Relaxed structures from a DFT study of one NO molecule in hydrogenated amorphous carbon (a-C:H) with 36% H (modelled as C96H54)

They can include metastable forms, forms that only their symmetry keeps from distorting, and reference structures, such as a clean host or a free molecule. Many lattices were held, and may come from another functional. Learned potentials proposed many of the starting structures, and made any amorphous part.

A cell of the film with one added NO (96 C, 54 H, 1 N and 1 O atoms, net moment 1 μB), relaxed in r2SCAN+rVV10:
152
Lattice="10.7473 0.3536 -0.4012 0.3643 10.5451 0.0131 -0.4098 0.0125 10.3852" pbc="T T T"
C 3.882 3.16 -0.132
H 1.19 2.86 0.019
C 9.982 5.818 -0.043
H 1.13 10.078 -0.017
C 3.376 7.924 0.185
C 0.426 8.003 0.219
C 9.781 10.354 0.196
H 3.527 2.226 0.333
H 5.835 2.47 0.34
C 6.396 5.513 0.272
C 7.713 5.827 0.266
C 8.079 8.342 0.393
H 1.218 4.977 0.48
H 10.547 1.617 0.596
H 3.827 3.936 0.644
H 2.613 6.038 0.774
C 10.302 8.088 0.778
C 6.664 8.764 0.797
C 5.457 6.598 0.9
C 9.721 1.048 1.043
H 8.842 1.709 1
C 9.263 9.132 1.014
C 9.787 6.736 1.149
C 8.272 6.952 1.059
H 3.244 8.263 1.219
H 6.689 9.74 1.298
H 4.644 6.102 1.441
C 6.197 7.636 1.795
H 4.207 1.338 2.223
C 7.518 7.126 2.318
C 10.004 0.818 2.547
C 10.308 6.299 2.498
C 8.889 9.351 2.455
H 1.661 1.853 2.582
H 3.538 3.702 2.737
H 0.37 5.219 2.839
H 4.864 9.075 2.814
H 7.422 6.207 2.908
H 9.82 1.788 3.026
C 5.535 8.238 3.046
C 1.774 0.962 3.211
H 5.838 2.833 3.16
H 10.602 3.866 3.239
C 8.038 8.259 3.184
C 9.341 10.401 3.16
C 4.383 1.243 3.302
C 0.712 0.146 3.359
H 5.107 0.432 3.433
H 4.431 5.816 3.384
H 8.051 3.806 3.49
H 7.786 2.025 3.586
H 4.943 7.511 3.608
C 5.002 2.552 3.814
C 3.954 3.678 3.752
C 10.001 6.724 3.757
C 6.737 8.681 3.86
C 3.056 0.909 4.04
C 4.656 4.968 4.019
H 1.2 9.804 3.998
H 1.869 3.348 4.142
C 10.089 3.943 4.188
C 9.059 7.783 4.182
C 8.743 3.928 4.314
C 7.692 1.389 4.45
C 8.652 10.74 4.439
H 3.486 10.447 4.492
C 2.788 3.336 4.739
N 2.375 7.56 4.731
C 10.693 6.168 4.926
C 5.57 5.039 4.987
C 6.818 9.22 5.069
H 6.142 5.952 5.166
C 2.945 1.899 5.258
C 5.462 2.477 5.279
H 2.273 5.29 5.28
C 9.196 8.52 5.312
H 0.823 1.479 5.402
C 10.66 4.647 5.399
C 8.206 9.666 5.511
C 6.759 1.667 5.553
O 3.112 7.967 5.558
C 8.36 4.212 5.687
H 5.953 9.403 5.703
H 6.381 0.694 5.803
C 2.489 4.374 5.838
H 0.435 8.858 5.813
C 5.746 3.883 5.917
C 10.553 8.5 5.982
C 1.697 1.516 6.059
C 4.281 1.841 6.093
H 4.473 0.774 6.283
C 0.309 6.727 6.254
H 10.104 10.812 6.339
C 9.48 4.585 6.358
H 1.825 0.508 6.492
C 7.179 3.799 6.533
C 1.219 3.973 6.593
H 3.671 5.86 6.75
C 7.386 2.277 6.907
C 3.466 4.818 6.975
H 5.263 6.67 7.142
C 8.216 10.102 7.056
C 1.51 2.517 7.154
C 4.77 4.043 7.173
C 9.183 0.33 7.27
C 8.876 1.844 7.347
H 7.399 5.759 7.26
C 4.249 2.591 7.46
C 0.789 6.303 7.496
H 8.301 9.125 7.543
C 9.841 2.732 7.68
C 7.167 4.773 7.688
C 9.633 4.263 7.833
C 1.177 4.929 7.812
C 7.078 10.769 7.843
C 6.484 1.556 7.947
C -0.004 8.434 7.887
C 2.819 2.472 8.005
C 5.708 4.827 8.22
C 5.353 6.325 8.179
C 10.379 9.899 8.185
C 0.545 2.121 8.321
C 2.616 4.843 8.328
H 2.782 1.451 8.425
C 0.574 7.242 8.447
H 6.449 10.093 8.404
H 0.746 1.076 8.588
C 5.154 2.022 8.596
H 6.221 6.864 8.57
C 8.316 4.446 8.653
H 4.71 1.077 8.94
C 0.224 4.414 8.914
H 8.128 3.436 9.041
C 4.179 6.665 9.015
C 2.531 3.453 9.099
C 3.013 6.024 9.143
H 5.796 8.698 9.07
C 1.003 3.162 9.37
C 5.743 4.313 9.682
H 7.817 8.307 9.692
C 10.583 9.832 9.713
H 6.716 3.857 9.788
C 4.956 3.003 9.875
C 8.418 5.328 9.859
C 0.725 6.898 9.873
H 2.652 8.744 9.895
H 8.576 10.661 9.887
C 5.271 8.765 10.024
H 4.659 9.673 9.988
C 0.13 5.407 10.107
C 4.386 7.55 10.197
C 2.2 6.678 10.253

A cell of the film with one added NO (96 C, 54 H, 1 N and 1 O atoms, net moment 1 μB), relaxed in r2SCAN+rVV10:
152
Lattice="10.7473 0.3536 -0.4012 0.3643 10.5451 0.0131 -0.4098 0.0125 10.3852" pbc="T T T"
C 9.972 5.809 -0.063
H 1.184 2.848 0.001
C 7.703 5.817 0.246
C 3.368 7.914 0.168
C 0.417 7.994 0.197
C 9.772 10.344 0.172
H 3.518 2.213 0.31
H 5.828 2.456 0.319
C 6.387 5.502 0.254
C 8.068 8.333 0.372
H 1.206 4.967 0.465
H 10.54 1.606 0.573
H 3.822 3.92 0.628
H 2.611 6.018 0.74
C 10.29 8.079 0.754
C 6.654 8.755 0.778
C 5.447 6.588 0.878
C 9.714 1.037 1.021
H 8.836 1.698 0.982
C 8.262 6.943 1.038
C 9.252 9.123 0.99
C 9.776 6.729 1.127
H 3.24 8.242 1.206
H 6.681 9.731 1.281
H 4.633 6.093 1.417
C 6.186 7.627 1.776
H 4.198 1.335 2.202
C 7.508 7.117 2.297
C 8.88 9.342 2.432
C 9.999 0.805 2.524
C 10.303 6.294 2.475
H 1.639 1.853 2.581
H 3.532 3.702 2.718
H 0.362 5.211 2.812
H 4.87 9.085 2.783
H 7.414 6.198 2.889
H 9.821 1.775 3.005
C 5.524 8.238 3.025
H 5.831 2.828 3.141
C 9.335 10.391 3.138
C 1.765 0.954 3.195
H 10.591 3.864 3.221
C 8.03 8.25 3.163
C 0.709 0.129 3.332
C 4.374 1.24 3.281
H 5.099 0.429 3.411
H 4.44 5.811 3.361
H 8.043 3.798 3.473
H 7.778 2.016 3.563
H 4.913 7.529 3.591
C 3.947 3.675 3.734
C 9.996 6.715 3.734
C 4.994 2.548 3.794
C 6.73 8.672 3.84
C 3.048 0.904 4.019
C 4.652 4.964 4.001
H 1.203 9.778 3.959
H 1.861 3.345 4.122
C 10.08 3.933 4.172
C 9.054 7.773 4.159
C 8.735 3.918 4.297
C 7.684 1.38 4.427
C 8.644 10.731 4.416
H 3.481 10.441 4.469
C 2.78 3.333 4.719
C 10.69 6.159 4.905
C 5.566 5.032 4.97
H 6.144 5.941 5.146
C 6.815 9.208 5.05
C 2.937 1.895 5.238
C 5.454 2.469 5.259
H 2.257 5.292 5.268
C 9.197 8.513 5.287
H 0.814 1.474 5.383
C 10.651 4.638 5.382
C 6.752 1.659 5.531
C 8.203 9.656 5.489
C 8.351 4.202 5.67
H 5.953 9.39 5.689
H 6.373 0.685 5.781
C 2.478 4.371 5.818
H 0.447 8.843 5.787
C 5.739 3.875 5.899
C 1.689 1.511 6.038
C 10.557 8.49 5.955
C 4.272 1.834 6.072
O 3.359 8.21 6.13
C 0.302 6.712 6.231
H 4.464 0.767 6.264
C 9.471 4.571 6.342
H 10.096 10.803 6.316
H 1.814 0.505 6.475
C 7.171 3.788 6.515
C 1.209 3.965 6.574
H 3.667 5.852 6.726
C 7.378 2.266 6.887
C 3.458 4.811 6.956
C 8.21 10.092 7.033
C 1.503 2.511 7.135
H 5.269 6.656 7.121
C 4.762 4.035 7.154
H 7.393 5.747 7.243
N 3.249 8.614 7.23
C 8.869 1.833 7.327
C 9.541 10.865 7.261
C 4.241 2.583 7.44
C 0.771 6.29 7.478
H 8.296 9.115 7.52
C 9.834 2.721 7.662
C 7.159 4.762 7.671
C 9.624 4.25 7.816
C 1.165 4.92 7.795
C 7.069 10.757 7.818
C 6.476 1.544 7.925
C -0.008 8.425 7.863
C 2.811 2.465 7.986
C 5.699 4.817 8.203
C 5.351 6.316 8.16
C 10.376 9.89 8.16
C 0.538 2.111 8.302
C 2.608 4.835 8.308
H 2.774 1.444 8.405
C 0.561 7.23 8.426
H 6.436 10.079 8.372
H 0.742 1.065 8.566
C 5.146 2.011 8.574
C 8.307 4.433 8.636
H 6.217 6.854 8.554
H 4.7 1.066 8.915
C 0.216 4.403 8.897
H 8.119 3.423 9.024
C 4.174 6.666 8.988
C 2.523 3.445 9.081
C 3.004 6.02 9.117
H 5.784 8.697 9.05
C 0.996 3.151 9.351
C 5.734 4.302 9.665
H 7.803 8.298 9.67
C 10.575 9.823 9.689
H 6.708 3.847 9.771
C 8.408 5.317 9.84
C 4.949 2.99 9.855
C 0.715 6.886 9.852
H 2.639 8.739 9.889
H 8.568 10.654 9.863
C 5.262 8.76 10.005
H 4.649 9.668 9.97
C 0.12 5.397 10.09
C 3.466 3.16 10.235
C 2.192 6.67 10.228
C 4.377 7.545 10.175
H 0.711 10.081 10.345

A cell of the film with one added NO (96 C, 54 H, 1 N and 1 O atoms, net moment 1 μB), relaxed in r2SCAN+rVV10:
152
Lattice="10.7473 0.3536 -0.4012 0.3643 10.5451 0.0131 -0.4098 0.0125 10.3852" pbc="T T T"
C 9.979 5.807 -0.061
H 1.188 2.849 0.003
C 7.71 5.815 0.249
C 3.373 7.916 0.16
C 0.418 7.994 0.193
C 9.775 10.345 0.168
H 3.523 2.216 0.314
H 5.832 2.458 0.321
C 6.392 5.502 0.254
C 8.073 8.332 0.372
H 1.216 4.97 0.463
H 10.544 1.607 0.565
H 3.825 3.925 0.626
H 2.612 6.036 0.755
C 10.294 8.081 0.751
C 6.659 8.752 0.779
C 5.451 6.588 0.882
C 9.715 1.043 1.012
H 8.838 1.705 0.962
C 8.27 6.942 1.041
C 9.257 9.124 0.988
C 9.787 6.729 1.129
H 3.238 8.259 1.192
H 6.685 9.729 1.28
H 4.637 6.094 1.421
C 6.193 7.624 1.778
H 4.204 1.324 2.205
C 7.516 7.117 2.299
C 8.885 9.346 2.428
C 9.99 0.821 2.518
H 1.675 1.836 2.526
C 10.317 6.292 2.477
H 3.531 3.696 2.719
H 0.348 5.181 2.818
H 4.863 9.066 2.796
H 7.422 6.2 2.893
H 9.795 1.792 2.991
C 5.533 8.228 3.03
H 5.83 2.822 3.14
C 9.333 10.4 3.132
C 1.768 0.963 3.183
H 10.593 3.85 3.223
N 1.962 7.346 3.197
C 8.039 8.253 3.16
C 0.696 0.163 3.346
C 4.375 1.233 3.285
H 5.099 0.422 3.422
H 4.434 5.803 3.359
H 8.038 3.802 3.475
H 7.773 2.02 3.563
H 4.939 7.506 3.597
C 3.947 3.669 3.734
C 10 6.71 3.744
C 4.995 2.542 3.795
C 6.738 8.672 3.839
C 3.045 0.903 4.019
C 4.653 4.958 3.999
H 1.175 9.847 4.02
H 1.862 3.337 4.122
C 10.078 3.933 4.171
C 9.064 7.781 4.156
C 8.732 3.921 4.298
O 2.276 7.488 4.327
C 7.684 1.384 4.427
C 8.646 10.736 4.413
H 3.468 10.438 4.467
C 2.78 3.327 4.72
C 10.678 6.149 4.913
C 5.568 5.028 4.967
C 6.822 9.209 5.048
H 6.147 5.936 5.141
C 2.938 1.89 5.24
C 5.456 2.467 5.26
H 2.257 5.283 5.268
C 9.201 8.519 5.285
H 0.817 1.466 5.388
C 10.652 4.631 5.384
C 6.753 1.658 5.532
C 8.207 9.661 5.487
C 8.353 4.201 5.672
H 5.958 9.392 5.686
H 6.376 0.684 5.782
C 2.479 4.365 5.818
H 0.452 8.826 5.789
C 5.74 3.873 5.9
C 1.693 1.505 6.043
C 10.554 8.484 5.96
C 4.275 1.831 6.073
C 0.294 6.707 6.237
H 4.468 0.765 6.264
C 9.474 4.567 6.343
H 10.103 10.803 6.314
H 1.823 0.498 6.477
C 7.173 3.788 6.516
C 1.212 3.959 6.576
H 3.659 5.854 6.726
C 7.381 2.266 6.887
C 3.458 4.81 6.955
C 8.216 10.093 7.032
C 1.506 2.506 7.138
H 5.267 6.654 7.123
C 4.763 4.035 7.154
H 7.396 5.746 7.245
C 8.873 1.832 7.327
C 9.546 10.865 7.259
C 4.244 2.582 7.441
C 0.78 6.288 7.478
H 8.302 9.114 7.517
C 9.838 2.72 7.664
C 7.162 4.76 7.673
C 9.628 4.249 7.818
C 1.17 4.916 7.794
C 7.076 10.757 7.821
C 6.48 1.544 7.926
C -0.004 8.423 7.864
C 2.815 2.462 7.988
C 5.703 4.816 8.203
C 5.351 6.314 8.161
C 10.38 9.89 8.159
C 0.541 2.108 8.306
C 2.611 4.834 8.309
H 2.779 1.442 8.409
C 0.568 7.229 8.426
H 6.45 10.078 8.381
H 0.744 1.064 8.573
C 5.151 2.011 8.576
C 8.311 4.432 8.638
H 6.218 6.852 8.554
H 4.706 1.066 8.92
C 0.22 4.402 8.898
H 8.123 3.422 9.027
C 4.175 6.656 8.993
C 2.527 3.444 9.081
C 3.007 6.017 9.121
H 5.794 8.689 9.052
C 1 3.151 9.354
C 5.738 4.302 9.665
H 7.808 8.294 9.671
C 10.578 9.822 9.687
H 6.712 3.847 9.77
C 8.415 5.315 9.843
C 4.953 2.992 9.857
C 0.721 6.888 9.852
H 2.65 8.736 9.867
H 8.57 10.651 9.858
C 5.268 8.755 10.005
H 4.655 9.663 9.969
C 0.127 5.397 10.089
C 3.469 3.162 10.236
C 2.196 6.671 10.233
C 4.382 7.54 10.176
H 0.715 10.079 10.344

A cell of the film with one added NO (96 C, 54 H, 1 N and 1 O atoms, net moment 1 μB), relaxed in r2SCAN+rVV10:
152
Lattice="10.7473 0.3536 -0.4012 0.3643 10.5451 0.0131 -0.4098 0.0125 10.3852" pbc="T T T"
C 9.975 5.808 -0.066
H 1.185 2.852 -0.001
C 6.389 5.504 0.249
C 7.706 5.818 0.243
C 3.369 7.918 0.157
C 0.417 7.992 0.194
C 9.775 10.344 0.171
H 3.521 2.219 0.312
H 5.83 2.461 0.318
C 8.072 8.334 0.371
H 1.212 4.968 0.458
H 10.546 1.605 0.57
H 3.823 3.929 0.622
H 2.608 6.035 0.751
C 10.295 8.079 0.754
C 6.657 8.755 0.776
C 5.449 6.589 0.878
C 9.716 1.04 1.016
H 8.84 1.704 0.966
C 8.265 6.943 1.036
C 9.256 9.123 0.99
C 9.78 6.726 1.127
H 3.234 8.261 1.188
H 6.682 9.731 1.278
H 4.635 6.094 1.417
C 6.19 7.626 1.774
H 4.204 1.316 2.204
C 7.512 7.116 2.295
C 8.883 9.343 2.43
C 9.991 0.816 2.522
H 1.677 1.827 2.524
C 10.298 6.283 2.475
H 3.53 3.687 2.715
H 0.348 5.192 2.815
H 4.856 9.062 2.796
H 7.417 6.198 2.886
H 9.798 1.786 2.996
C 5.529 8.227 3.027
H 5.83 2.817 3.138
C 9.333 10.396 3.135
C 1.769 0.955 3.182
H 10.597 3.847 3.221
C 8.034 8.251 3.16
C 0.697 0.157 3.348
C 4.376 1.226 3.285
H 5.1 0.416 3.422
H 4.435 5.797 3.35
O 2.116 7.406 3.374
H 8.044 3.793 3.47
H 7.773 2.016 3.562
H 4.939 7.501 3.593
C 3.947 3.663 3.73
C 9.991 6.707 3.737
C 4.994 2.537 3.792
C 6.733 8.672 3.837
C 3.046 0.897 4.019
C 4.652 4.953 3.992
H 1.176 9.841 4.023
H 1.862 3.332 4.12
C 10.083 3.93 4.168
C 9.057 7.776 4.158
C 8.737 3.917 4.293
C 7.683 1.381 4.426
C 8.645 10.733 4.415
N 2.313 7.49 4.535
H 3.469 10.432 4.468
C 2.78 3.322 4.718
C 10.686 6.155 4.902
C 5.567 5.025 4.96
C 6.817 9.209 5.047
H 6.144 5.935 5.133
C 2.938 1.886 5.238
C 5.455 2.465 5.258
H 2.264 5.279 5.263
C 9.196 8.514 5.286
H 0.817 1.465 5.385
C 10.655 4.635 5.378
C 6.752 1.657 5.531
C 8.204 9.658 5.488
C 8.354 4.202 5.665
H 5.953 9.394 5.684
H 6.376 0.683 5.782
C 2.481 4.361 5.815
H 0.443 8.84 5.79
C 5.74 3.872 5.895
C 1.692 1.503 6.041
C 10.552 8.49 5.957
C 4.274 1.83 6.072
C 0.307 6.717 6.227
H 4.468 0.763 6.264
C 9.474 4.575 6.337
H 10.1 10.803 6.315
H 1.82 0.497 6.477
C 7.173 3.789 6.511
C 1.213 3.96 6.572
H 3.657 5.853 6.718
C 7.38 2.267 6.885
C 3.459 4.809 6.95
C 8.213 10.093 7.033
C 1.504 2.506 7.134
C 4.763 4.035 7.15
H 5.263 6.657 7.119
C 9.179 0.32 7.246
H 7.394 5.749 7.238
C 8.872 1.834 7.325
C 4.243 2.582 7.438
C 0.784 6.292 7.471
H 8.298 9.115 7.519
C 9.836 2.722 7.659
C 7.161 4.763 7.666
C 9.627 4.253 7.811
C 1.171 4.919 7.789
C 7.075 10.759 7.821
C 6.479 1.546 7.925
C -0.007 8.424 7.862
C 2.813 2.463 7.985
C 5.702 4.817 8.197
C 5.349 6.315 8.157
C 10.376 9.889 8.16
C 0.539 2.111 8.302
C 2.611 4.834 8.305
H 2.778 1.443 8.406
C 0.566 7.229 8.422
H 6.447 10.082 8.383
H 6.216 6.854 8.549
H 0.741 1.066 8.57
C 5.149 2.013 8.574
C 8.31 4.435 8.631
H 4.705 1.068 8.918
C 0.219 4.404 8.892
H 8.122 3.426 9.02
C 4.173 6.657 8.99
H 5.791 8.691 9.049
C 2.526 3.445 9.077
C 3.006 6.017 9.118
C 0.998 3.153 9.349
C 5.737 4.304 9.66
H 7.808 8.299 9.669
C 10.577 9.821 9.688
H 6.71 3.849 9.766
C 8.411 5.318 9.836
C 0.718 6.887 9.849
C 4.951 2.994 9.853
H 2.647 8.735 9.863
H 8.57 10.651 9.862
C 5.265 8.756 10.002
H 4.653 9.665 9.967
C 0.124 5.398 10.085
C 3.468 3.165 10.232
C 2.193 6.671 10.229
C 4.379 7.542 10.173
H 0.714 10.077 10.344

A cell of the film with one added NO (96 C, 54 H, 1 N and 1 O atoms, net moment 1 μB), relaxed in r2SCAN+rVV10:
152
Lattice="10.7473 0.3536 -0.4012 0.3643 10.5451 0.0131 -0.4098 0.0125 10.3852" pbc="T T T"
C 10.003 5.803 -0.056
H 1.188 2.878 0.02
C 3.419 7.927 0.142
C 6.42 5.493 0.244
C 0.438 7.998 0.206
C 9.776 10.333 0.184
H 5.83 2.534 0.323
C 7.738 5.803 0.253
H 3.514 2.354 0.385
C 8.125 8.291 0.371
H 1.242 4.976 0.455
O 4.527 0.494 0.584
H 10.539 1.597 0.591
H 3.861 4.071 0.571
C 6.702 8.679 0.727
H 2.632 6.057 0.753
C 10.327 8.072 0.775
N 5.648 0.731 0.862
C 5.47 6.555 0.871
C 9.708 1.029 1.031
H 8.829 1.688 0.983
C 9.277 9.107 1.006
C 9.815 6.714 1.142
C 8.303 6.917 1.055
H 3.294 8.281 1.172
H 6.736 9.661 1.227
H 4.658 6.057 1.409
C 6.213 7.594 1.757
H 3.998 1.477 2.297
C 7.53 7.094 2.302
C 8.879 9.329 2.438
C 9.979 0.798 2.537
C 10.332 6.286 2.492
H 1.599 1.848 2.668
H 3.521 3.7 2.741
H 4.902 9.091 2.724
H 0.397 5.208 2.845
H 7.432 6.179 2.898
H 9.802 1.77 3.014
C 5.539 8.238 2.987
C 9.312 10.388 3.143
H 5.796 2.793 3.15
H 10.601 3.857 3.226
C 8.035 8.235 3.166
H 5.008 0.444 3.299
C 1.728 0.937 3.266
C 4.291 1.27 3.317
C 0.677 0.105 3.364
H 4.432 5.809 3.369
H 8.056 3.782 3.471
H 4.903 7.54 3.541
H 7.751 2.009 3.564
C 10.006 6.712 3.744
C 4.967 2.542 3.825
C 3.934 3.678 3.758
C 6.732 8.662 3.827
C 4.644 4.966 4.014
H 1.16 9.736 3.965
C 3.012 0.899 4.088
H 1.848 3.34 4.142
C 10.089 3.929 4.175
C 9.056 7.767 4.166
C 8.744 3.908 4.297
C 7.664 1.377 4.431
C 8.626 10.728 4.42
H 3.467 10.439 4.544
C 2.765 3.332 4.74
C 10.692 6.159 4.917
C 5.572 5.029 4.969
C 6.805 9.203 5.037
H 6.165 5.931 5.133
C 2.917 1.899 5.278
C 5.444 2.468 5.277
H 2.242 5.289 5.273
C 9.19 8.51 5.294
H 0.801 1.474 5.427
C 10.653 4.637 5.387
C 6.741 1.656 5.541
C 8.19 9.652 5.494
C 8.356 4.196 5.668
H 5.934 9.403 5.659
H 6.364 0.683 5.797
C 2.47 4.373 5.827
H 0.434 8.85 5.79
C 5.741 3.875 5.902
C 10.551 8.493 5.961
C 1.677 1.516 6.08
C 4.262 1.841 6.097
C 0.299 6.716 6.238
H 4.453 0.775 6.294
C 9.474 4.569 6.341
H 10.085 10.8 6.322
H 1.81 0.511 6.517
C 7.176 3.786 6.513
C 1.206 3.968 6.587
H 3.654 5.865 6.725
C 7.38 2.269 6.891
C 3.454 4.821 6.954
C 8.197 10.094 7.043
H 5.272 6.644 7.104
C 1.499 2.519 7.163
C 4.762 4.045 7.152
H 7.406 5.747 7.234
C 8.871 1.835 7.334
C 9.533 10.865 7.269
C 4.238 2.601 7.45
C 0.775 6.298 7.482
H 8.284 9.118 7.532
C 9.837 2.722 7.674
C 7.171 4.763 7.665
C 9.63 4.254 7.816
C 1.163 4.928 7.795
C 7.061 10.768 7.834
C 6.476 1.558 7.934
C -0.006 8.431 7.867
C 2.812 2.48 8.008
C 5.356 6.3 8.141
C 5.712 4.817 8.187
C 10.374 9.893 8.167
C 0.54 2.118 8.329
C 2.601 4.847 8.303
H 2.782 1.463 8.437
C 0.573 7.241 8.429
H 6.432 10.095 8.4
H 6.227 6.827 8.533
H 0.748 1.075 8.597
C 5.147 2.038 8.577
C 8.32 4.438 8.634
H 4.694 1.098 8.901
C 0.221 4.413 8.898
H 8.131 3.429 9.023
C 4.186 6.632 8.979
H 5.944 8.481 9.014
C 2.521 3.471 9.087
C 3.008 6.02 9.112
C 0.997 3.168 9.367
C 5.76 4.315 9.649
H 6.725 3.839 9.743
H 7.893 8.243 9.676
H 4.788 9.55 9.749
C 10.58 9.825 9.697
C 4.943 3.041 9.839
C 8.438 5.314 9.841
H 2.713 8.748 9.845
C 0.737 6.9 9.854
C 5.366 8.644 9.924
H 8.563 10.633 9.881
C 0.146 5.407 10.089
C 3.477 3.253 10.238
C 2.216 6.689 10.226
C 4.418 7.502 10.156
H 0.712 10.09 10.351

A cell of the film with one added NO (96 C, 54 H, 1 N and 1 O atoms, net moment 1 μB), relaxed in r2SCAN+rVV10:
152
Lattice="10.7473 0.3536 -0.4012 0.3643 10.5451 0.0131 -0.4098 0.0125 10.3852" pbc="T T T"
C 9.935 5.799 -0.083
H 1.133 2.842 -0.013
C 3.326 7.905 0.139
C 6.351 5.509 0.228
C 7.667 5.828 0.215
C 0.381 7.965 0.167
C 9.828 10.35 0.185
H 3.466 2.247 0.317
H 5.714 2.508 0.321
H 1.17 4.949 0.441
C 8.045 8.354 0.354
H 3.755 3.963 0.6
H 2.569 6.016 0.728
C 10.266 8.067 0.739
H 9.43 1.874 0.807
C 6.617 8.75 0.756
C 5.41 6.584 0.857
C 9.996 0.968 1.035
C 8.231 6.952 1.008
C 9.247 9.132 0.983
H 0.273 0.837 1.125
C 9.742 6.722 1.105
H 3.191 8.248 1.172
O 7.175 1.217 1.262
H 6.616 9.716 1.264
H 4.6 6.083 1.398
N 7.393 2.286 1.7
C 6.152 7.618 1.748
H 4.177 1.281 2.228
C 7.476 7.115 2.267
C 8.861 9.339 2.424
H 1.713 1.663 2.5
C 10.261 6.281 2.451
C 10.021 0.776 2.573
H 3.504 3.638 2.711
H 0.317 5.195 2.788
H 4.827 9.066 2.76
H 7.39 6.193 2.854
H 9.807 1.762 3.009
C 5.488 8.223 2.998
C 7.994 8.246 3.138
C 9.319 10.381 3.146
C 1.787 0.852 3.233
H 5.803 2.796 3.162
H 10.533 3.865 3.197
C 4.368 1.192 3.306
H 4.403 5.761 3.331
H 5.109 0.395 3.427
C 0.694 0.11 3.484
H 7.983 3.839 3.458
H 4.884 7.503 3.559
H 7.901 2.083 3.692
C 3.913 3.627 3.729
C 9.954 6.699 3.711
C 4.968 2.51 3.808
C 6.69 8.663 3.814
C 4.612 4.923 3.983
C 3.057 0.844 4.062
H 1.827 3.276 4.113
C 9.011 7.758 4.136
C 10.026 3.926 4.15
H 1.142 9.857 4.236
C 8.681 3.934 4.28
C 8.617 10.71 4.421
C 7.696 1.377 4.477
H 3.513 10.395 4.542
C 2.745 3.286 4.713
C 10.648 6.138 4.881
C 5.526 5.002 4.952
C 6.77 9.192 5.028
H 6.106 5.912 5.117
H 2.214 5.25 5.234
C 2.917 1.857 5.254
C 5.424 2.444 5.27
C 9.148 8.488 5.272
H 0.794 1.442 5.388
C 10.607 4.616 5.364
C 6.724 1.639 5.549
C 8.153 9.63 5.48
C 8.308 4.192 5.66
H 5.904 9.375 5.663
H 6.346 0.663 5.787
C 2.436 4.338 5.798
H 0.391 8.822 5.763
C 5.7 3.855 5.894
C 10.51 8.465 5.932
C 1.664 1.481 6.048
C 4.245 1.813 6.091
C 0.26 6.69 6.204
H 4.44 0.749 6.295
C 9.431 4.551 6.328
H 10.04 10.789 6.302
H 1.785 0.478 6.495
C 7.131 3.778 6.509
C 1.167 3.94 6.556
H 3.61 5.838 6.703
C 7.338 2.256 6.9
C 3.412 4.794 6.935
C 8.157 10.075 7.03
C 1.464 2.49 7.129
C 4.72 4.026 7.144
H 5.216 6.646 7.094
H 7.355 5.74 7.227
C 8.826 1.815 7.331
C 9.491 10.844 7.251
C 4.202 2.575 7.444
C 10.696 8.753 7.432
C 0.731 6.268 7.451
H 8.241 9.098 7.519
C 9.792 2.703 7.656
C 7.119 4.757 7.658
C 9.581 4.233 7.802
C 1.12 4.901 7.771
C 7.023 10.749 7.828
C 6.433 1.539 7.939
C 2.769 2.456 7.985
C 5.304 6.311 8.134
C 10.328 9.858 8.132
C 5.659 4.815 8.185
C 0.496 2.095 8.294
C 2.56 4.825 8.287
H 2.734 1.438 8.412
C 0.522 7.207 8.399
H 6.399 10.075 8.395
H 6.17 6.854 8.522
H 0.699 1.051 8.565
C 5.1 2.016 8.588
C 8.265 4.426 8.621
H 4.655 1.074 8.94
C 0.171 4.388 8.877
H 8.072 3.419 9.015
C 4.128 6.65 8.968
H 5.757 8.666 9.028
C 2.469 3.443 9.066
C 2.962 6.008 9.097
C 0.948 3.141 9.337
C 5.687 4.31 9.648
C 10.558 9.782 9.647
H 7.783 8.328 9.652
C 4.879 3.019 9.844
H 6.655 3.839 9.758
C 8.369 5.316 9.818
C 0.676 6.863 9.825
H 2.602 8.724 9.847
H 4.621 9.655 9.931
H 8.623 10.756 9.931
C 5.228 8.743 9.978
C 0.083 5.381 10.068
C 3.402 3.189 10.22
C 2.152 6.657 10.208
C 4.337 7.533 10.154
H 0.726 10.008 10.258
